Relaxed structures: PtAl with Zn on 1 of 12 Pt sites and Pb on 1 of 12 Al sites

The cell and atoms relaxed within their starting symmetry. The learned potential PET-MAD chose the sites of any additives.

The crystal (Al11PbPt11Zn), relaxed in r2SCAN:
{"group": "P3", "cell": {"a": 6.978, "c": 8.669}, "sites": [["Al", "1b", "1/3", "2/3", 0.1685], ["Al", "1c", "2/3", "1/3", 0.8371], ["Al", "3d", 0.1048, 0.3861, 0.7374], ["Al", "3d", 0.2724, 0.0408, 0.057], ["Al", "3d", 0.4406, 0.0777, 0.3699], ["Pb", "1a", 0, 0, 0.5189], ["Pt", "1a", 0, 0, 0.844], ["Pt", "1c", "2/3", "1/3", 0.1471], ["Pt", "3d", 0.0572, 0.6209, 0.9489], ["Pt", "3d", 0.0609, 0.7667, 0.2773], ["Pt", "3d", 0.4302, 0.3552, 0.608], ["Zn", "1b", "1/3", "2/3", 0.4889]]}
